Relaxed surfaces of TiO2 (Fmm2)

Miller indices refer to the conventional cell with roughly a = 3.7 Å, b = 37.5 Å, c = 12.2 Å. A slab's termination, or an adsorbate's site, needn't be the most stable one. Unless it was free, the lattice is the bulk crystal's, which may come from another functional.

A (010) slab (24 O and 12 Ti atoms), relaxed in r2SCAN:
36
Lattice="3.7481 0 0 -1.8741 6.0906 0 0 0 31.5339" pbc="T T F"
O 0 0.958 7.186
O 1.874 3.173 7.423
O 0 4.788 7.362
Ti 0 2.715 7.717
Ti 1.874 5.265 7.712
O 0 2.587 9.523
O 1.874 5.388 9.483
Ti 0 2.785 11.291
Ti 1.874 5.265 11.308
O 0 4.786 11.368
O 1.874 3.151 11.686
O 0 0.956 11.809
O 1.874 5.11 13.45
O 0 2.922 13.608
O 1.874 1.296 13.898
Ti 0 0.804 13.97
Ti 1.874 3.284 13.976
O 0 0.636 15.767
O 1.874 3.499 15.767
Ti 0 0.804 17.564
O 1.874 1.296 17.636
Ti 1.874 3.284 17.558
O 0 2.922 17.926
O 1.874 5.11 18.084
O 0 0.956 19.725
O 1.874 3.151 19.848
Ti 0 2.785 20.243
O 0 4.786 20.165
Ti 1.874 5.265 20.226
O 0 2.587 22.011
O 1.874 5.388 22.051
Ti 0 2.715 23.817
Ti 1.874 5.265 23.822
O 1.874 3.173 24.111
O 0 4.788 24.172
O 0 0.958 24.348

A (111) slab (72 O and 36 Ti atoms), relaxed in r2SCAN with the first 42 atoms held:
108
Lattice="6.3724 0 0 0.5511 18.8449 0 0 0 25.741" pbc="T T F"
O 2.388 3.525 10.854
O 0.731 9.538 10.916
O 5.411 16.091 11.019
O 2.45 7.562 11.259
O 4.86 0.979 11.375
O 0.811 13.856 11.353
Ti 2.812 9.824 11.587
Ti 0.941 16.118 11.609
O 2.796 11.598 11.751
O 1.143 17.896 11.841
Ti 0.39 0.84 11.95
Ti 2.828 13.419 11.935
O 0.26 3.11 12.126
O 4.517 9.487 12.081
O 2.689 15.552 12.096
O 2.138 1.304 12.535
O 6.553 7.433 12.515
O 4.542 13.829 12.504
Ti 6.199 9.71 12.623
Ti 4.395 16.012 12.667
Ti 2.276 3.429 12.78
O 6.206 11.523 12.798
O 4.241 17.805 12.79
O 2.245 5.252 12.945
Ti 3.844 0.744 13.008
Ti 6.298 13.289 12.995
Ti 2.261 7.025 13.119
O 1.899 9.308 13.225
O 3.99 2.919 13.261
O 6.414 15.597 13.251
O 1.837 13.348 13.591
O 5.862 1.041 13.661
O 3.965 7.263 13.668
Ti 5.747 3.356 13.846
O 5.655 5.128 13.987
Ti 5.648 6.941 14.158
O 1.285 3.185 14.42
O 6.001 9.197 14.482
O 4.309 15.751 14.585
O 1.348 7.221 14.825
O 3.758 0.638 14.941
O 6.081 13.515 14.919
O 2.31 9.979 7.365
O 6.658 16.492 7.458
O 6.071 1.322 7.809
O 4.05 12.196 7.9
O 1.999 14.299 7.886
O 5.692 9.799 8.033
Ti 3.932 10.435 8.138
Ti 1.954 16.473 8.121
O 3.9 15.903 8.238
O 2.313 18.285 8.174
Ti 1.378 1.209 8.456
Ti 3.8 13.925 8.49
O 1.391 3.408 8.614
O 3.306 1.786 8.668
Ti 1.025 9.899 8.705
O 5.675 14.233 8.935
O 1.361 7.899 8.99
Ti 5.561 16.397 8.985
O 3.236 5.588 9.095
O 0.971 11.786 9.117
O 5.309 18.181 9.196
Ti 4.964 1.132 9.312
Ti 3.176 3.711 9.282
Ti 0.985 13.541 9.342
Ti 3.146 7.305 9.606
O 5.049 3.296 9.675
O 3.187 9.716 9.674
O 1.217 16.081 9.726
O 4.966 7.614 9.88
O 2.996 13.639 10.05
O 0.63 1.331 10.11
Ti 0.386 3.776 10.215
O 0.385 5.554 10.378
Ti 0.25 7.414 10.523
Ti 6.32 15.739 15.244
Ti 1.828 9.371 15.254
O 1.76 11.209 15.378
O 6.392 17.525 15.433
Ti 5.76 0.476 15.565
Ti 1.774 13.019 15.616
O 5.534 2.745 15.667
O 1.662 15.239 15.698
O 3.478 9.107 15.897
O 5.274 7.072 16.029
O 1.083 0.861 16.104
Ti 5.294 9.458 16.124
Ti 3.495 15.651 16.166
O 3.415 13.535 16.343
Ti 2.905 0.408 16.493
Ti 1.179 3.157 16.482
O 5.155 11.208 16.47
Ti 5.38 13.07 16.534
O 1.181 4.95 16.599
O 3.331 17.404 16.746
O 0.691 8.876 16.757
O 5.285 15.159 16.784
Ti 1.049 6.799 17.012
O 2.789 2.371 17.104
O 4.721 0.754 17.196
O 0.687 13.029 17.162
Ti 4.778 2.779 17.324
O 4.303 4.575 17.43
Ti 4.48 6.323 17.521
O 2.729 6.961 17.718
O 6.438 2.848 17.988
O 6.108 6.678 18.332

A (001) slab (48 O and 24 Ti atoms), relaxed in r2SCAN with the first 27 atoms held:
72
Lattice="3.7481 0 0 -1.8741 18.7595 0 0 0 25.5786" pbc="T T F"
O 1.874 6.253 11.345
Ti 1.874 8.075 11.337
Ti 0 10.685 11.337
O 0 12.506 11.345
Ti 1.874 4.477 11.442
Ti 0 14.283 11.442
O 1.874 2.154 11.562
O 0 16.605 11.562
O 0 8.408 11.708
O 1.874 10.352 11.708
O 0 4.068 11.791
O 1.874 14.692 11.791
Ti 0 1.792 11.927
Ti 1.874 16.968 11.927
O 0 0 12.138
O 1.874 4.36 13.441
O 0 14.399 13.441
O 1.874 8.417 13.506
O 0 10.343 13.506
O 0 2.309 13.756
O 1.874 16.45 13.756
Ti 0 4.447 13.901
O 0 6.278 13.868
Ti 0 8.06 13.885
Ti 1.874 10.7 13.885
O 1.874 12.482 13.868
Ti 1.874 14.312 13.901
O 0 8.534 7.407
O 1.874 10.226 7.407
O 0 4.452 7.454
O 1.874 6.367 7.535
O 0 12.393 7.535
O 1.874 14.308 7.454
O 1.874 2.506 7.725
O 0 16.254 7.725
Ti 1.874 4.434 7.829
Ti 1.874 8.121 7.773
Ti 0 10.639 7.773
Ti 0 14.325 7.829
O 1.874 0 9.146
Ti 1.874 1.802 9.335
Ti 0 16.957 9.335
O 1.874 8.29 9.615
O 0 10.469 9.615
O 1.874 4.107 9.679
O 0 14.653 9.679
O 0 1.88 9.992
O 1.874 16.879 9.992
O 0 0 15.417
Ti 0 1.802 15.448
Ti 1.874 16.958 15.448
O 0 8.25 15.748
O 1.874 10.51 15.748
O 0 3.98 15.801
O 1.874 14.78 15.801
O 1.874 1.866 16.042
O 0 16.893 16.042
Ti 0 8.142 17.469
Ti 1.874 10.618 17.469
Ti 0 4.427 17.566
Ti 1.874 14.333 17.566
O 0 6.194 17.75
O 1.874 12.565 17.75
Ti 1.874 1.799 17.882
O 0 2.162 17.886
O 1.874 8.54 17.884
O 0 10.219 17.884
O 1.874 16.598 17.886
Ti 0 16.961 17.882
O 1.874 3.91 18.086
O 0 14.85 18.086
O 1.874 0 18.364

A (011) slab (96 O and 48 Ti atoms), relaxed in r2SCAN with the first 56 atoms held:
144
Lattice="7.4963 0 0 0 19.7235 0 0 0 26.3863" pbc="T T F"
O 0 2.616 11.109
O 3.748 2.616 11.109
O 0 15.836 11.134
O 3.748 15.836 11.134
Ti 1.874 3.074 11.344
Ti 5.622 3.074 11.344
Ti 1.874 9.617 11.295
Ti 5.622 9.617 11.295
Ti 0 0.37 11.711
Ti 3.748 0.37 11.711
O 1.874 7.539 11.817
O 5.622 7.539 11.817
O 1.874 13.873 11.771
O 5.622 13.873 11.771
O 1.874 0.867 11.917
O 5.622 0.867 11.917
O 0 18.374 12.168
O 3.748 18.374 12.168
Ti 0 16.639 12.723
Ti 3.748 16.639 12.723
O 1.874 9.732 13.143
O 5.622 9.732 13.143
O 1.874 3.146 13.243
O 5.622 3.146 13.243
O 1.874 16.437 13.178
O 5.622 16.437 13.178
Ti 1.874 14.157 13.529
Ti 5.622 14.157 13.529
O 0 1.098 13.577
O 3.748 1.098 13.577
Ti 1.874 7.603 13.673
Ti 5.622 7.603 13.673
O 0 14.588 13.779
O 3.748 14.588 13.779
Ti 1.874 1.157 14.041
Ti 5.622 1.157 14.041
O 1.874 5.844 14.075
O 5.622 5.844 14.075
O 0 7.827 14.112
O 3.748 7.827 14.112
O 1.874 12.427 14.1
O 5.622 12.427 14.1
O 1.874 19.13 14.575
O 5.622 19.13 14.575
Ti 1.874 10.767 14.739
Ti 5.622 10.767 14.739
Ti 1.874 4.185 14.783
Ti 5.622 4.185 14.783
O 0 16.983 14.891
O 3.748 16.983 14.891
Ti 1.874 17.44 15.141
Ti 5.622 17.44 15.141
O 0 10.486 15.198
O 3.748 10.486 15.198
O 0 4.261 15.269
O 3.748 4.261 15.269
O 0 7.436 7.446
O 3.748 7.48 7.444
O 3.748 1.21 7.465
O 1.863 12.39 7.496
O 5.633 12.39 7.496
O 1.746 19.074 7.747
O 5.751 19.074 7.747
Ti 3.748 12.058 7.847
O 3.748 3.927 7.933
Ti 0 12.057 7.876
O 0 3.806 8.036
O 3.748 10.336 8.043
Ti 0 5.731 8.15
Ti 3.748 5.747 8.146
O 0 10.334 8.084
Ti 3.748 19.188 8.171
Ti 0 18.853 8.306
O 1.867 5.74 8.483
O 5.629 5.74 8.483
O 3.748 17.227 8.601
O 0 17.063 8.701
Ti 3.748 2.336 8.832
Ti 3.748 8.653 8.848
Ti 0 8.636 8.866
Ti 0 2.385 9.144
O 1.905 14.914 9.19
O 5.591 14.914 9.19
O 1.873 2.467 9.434
O 5.624 2.467 9.434
O 1.877 8.465 9.352
O 5.62 8.465 9.352
O 0 13.14 9.45
Ti 0 15.472 9.423
Ti 3.748 15.673 9.366
O 3.748 13.006 9.459
O 0 0.391 9.7
O 3.748 0.231 9.788
O 0 6.621 9.879
O 3.748 6.602 9.895
Ti 1.892 13.107 10.217
Ti 5.604 13.107 10.217
Ti 1.874 6.462 10.382
Ti 5.622 6.462 10.382
O 1.834 11.345 10.592
O 5.662 11.345 10.592
O 0 9.339 10.786
O 3.748 9.378 10.789
O 1.824 4.846 11.109
O 5.672 4.846 11.109
O 1.874 15.051 15.476
O 5.622 15.051 15.476
O 1.807 2.123 15.606
O 5.689 2.123 15.606
O 1.856 8.58 15.552
O 5.64 8.58 15.552
Ti 0 8.338 16.224
Ti 3.748 8.366 16.212
Ti 0 14.858 16.239
Ti 3.748 14.842 16.261
O 1.869 11.218 16.596
O 5.628 11.218 16.596
O 3.748 6.761 16.863
O 1.868 17.891 16.881
O 5.629 17.891 16.881
O 1.854 4.44 16.953
O 5.642 4.44 16.953
Ti 0 4.84 17.047
O 0 6.643 16.981
Ti 0 11.309 16.97
Ti 3.748 11.293 16.981
O 0 13.069 16.962
O 3.748 13.077 17.001
Ti 1.889 2.354 17.455
Ti 5.608 2.354 17.455
Ti 3.748 4.964 17.485
O 0 9.461 17.592
O 3.748 9.528 17.629
O 0 15.777 17.572
O 3.748 15.792 17.575
O 3.748 2.743 17.693
O 0 2.965 17.866
O 1.811 0.722 18.097
O 5.685 0.722 18.097
Ti 1.866 18.633 18.489
Ti 5.63 18.633 18.489
O 0 18.483 19.002
O 3.748 18.529 18.98
O 3.748 5.092 19.107

A (012) slab (96 O and 48 Ti atoms), relaxed in r2SCAN with the first 86 atoms held:
144
Lattice="3.7481 0 0 -1.8741 38.0102 0 0 0 30.651" pbc="T T F"
O 0 8.558 11.576
O 1.874 10.743 11.589
O 0 23.569 11.582
Ti 0 6.82 11.956
O 1.874 31.873 12.171
O 1.874 16.935 12.339
O 0 19.01 12.322
O 0 4.547 12.447
O 1.874 6.473 12.366
O 0 29.836 12.501
Ti 0 16.923 12.807
Ti 1.874 4.248 12.866
O 0 0.294 13.137
O 1.874 12.941 13.053
O 0 15.111 13.068
O 0 25.534 13.226
Ti 1.874 0.711 13.44
O 1.874 2.513 13.361
O 0 11.04 13.362
Ti 0 13.354 13.37
Ti 0 23.349 13.426
Ti 1.874 35.993 13.391
O 0 21.55 13.555
O 1.874 34.224 13.58
O 0 36.452 13.67
Ti 1.874 10.749 13.793
O 0 7.026 13.948
O 1.874 23.504 13.893
Ti 1.874 32.424 13.864
Ti 0 19.802 14.002
O 1.874 8.987 14.062
Ti 0 29.848 14.283
O 0 32.155 14.283
Ti 1.874 7.185 14.388
O 0 17.666 14.504
O 1.874 19.803 14.494
O 1.874 5.052 14.588
O 0 28.051 14.582
O 1.874 30.236 14.595
Ti 0 26.313 14.962
O 0 13.356 15.177
O 1.874 0.493 15.328
O 1.874 36.428 15.345
O 1.874 25.966 15.372
O 1.874 11.319 15.507
O 0 24.04 15.453
Ti 0 36.416 15.813
Ti 1.874 23.741 15.872
O 0 19.787 16.143
O 1.874 32.434 16.059
O 0 34.604 16.074
O 1.874 7.017 16.232
Ti 1.874 4.832 16.432
Ti 0 17.476 16.397
Ti 1.874 20.204 16.446
O 1.874 22.006 16.367
O 0 30.533 16.368
Ti 0 32.847 16.376
O 1.874 3.032 16.56
O 0 15.707 16.586
O 1.874 17.935 16.676
Ti 1.874 30.242 16.799
O 0 4.987 16.899
Ti 0 13.907 16.87
Ti 1.874 1.285 17.008
O 0 26.519 16.954
O 1.874 28.48 17.068
Ti 1.874 11.331 17.288
O 1.874 13.638 17.289
Ti 1.874 26.679 17.394
O 0 1.286 17.5
O 0 37.159 17.509
O 1.874 9.534 17.588
O 0 11.719 17.601
O 1.874 24.545 17.594
Ti 1.874 7.796 17.968
O 0 32.849 18.183
O 1.874 19.986 18.334
O 0 7.449 18.378
O 0 17.911 18.351
O 1.874 5.523 18.459
O 1.874 30.812 18.513
Ti 1.874 17.899 18.819
Ti 0 5.224 18.878
O 0 13.917 19.065
O 1.874 16.086 19.08
O 1.874 9.961 7.323
Ti 0 9.694 7.808
O 1.874 6.068 7.995
O 0 7.978 8.051
Ti 0 6.053 8.437
O 0 4.178 8.626
O 1.874 37.263 9.4
O 0 10.483 9.475
O 0 35.298 9.454
O 1.874 33.442 9.827
Ti 1.874 35.392 9.829
O 0 31.279 10.028
O 0 6.102 10.282
O 1.874 29.572 10.323
Ti 1.874 31.722 10.345
O 0 1.971 10.433
Ti 0 3.772 10.358
Ti 0 29.207 10.764
Ti 0 0.216 10.892
O 1.874 3.972 10.935
O 1.874 25.466 10.937
O 0 27.44 10.889
Ti 0 10.315 11.234
Ti 0 25.472 11.351
O 1.874 0.257 11.53
O 1.874 36.039 11.585
O 1.874 1.305 19.282
Ti 0 1.661 19.321
Ti 1.874 14.359 19.332
O 1.874 26.562 19.327
Ti 0 37.003 19.338
Ti 1.874 24.364 19.36
O 0 3.541 19.629
O 1.874 22.588 19.583
O 0 35.297 19.782
O 1.874 37.61 19.795
Ti 1.874 20.819 19.907
O 0 24.541 19.926
Ti 0 33.319 19.853
Ti 1.874 30.941 20.251
O 1.874 33.042 20.341
O 0 20.852 20.466
O 1.874 18.73 20.574
O 0 31.379 20.617
O 1.874 29.085 20.848
Ti 1.874 27.313 20.989
O 1.874 14.363 21.209
O 0 26.912 21.591
Ti 0 24.811 21.75
O 1.874 25.159 21.692
O 1.874 20.907 22.266
Ti 0 21.286 22.27
Ti 1.874 18.712 22.381
O 0 23.116 22.527
O 1.874 16.969 22.712
Ti 1.874 15.11 22.803
O 0 19.265 22.848
O 0 14.859 23.318
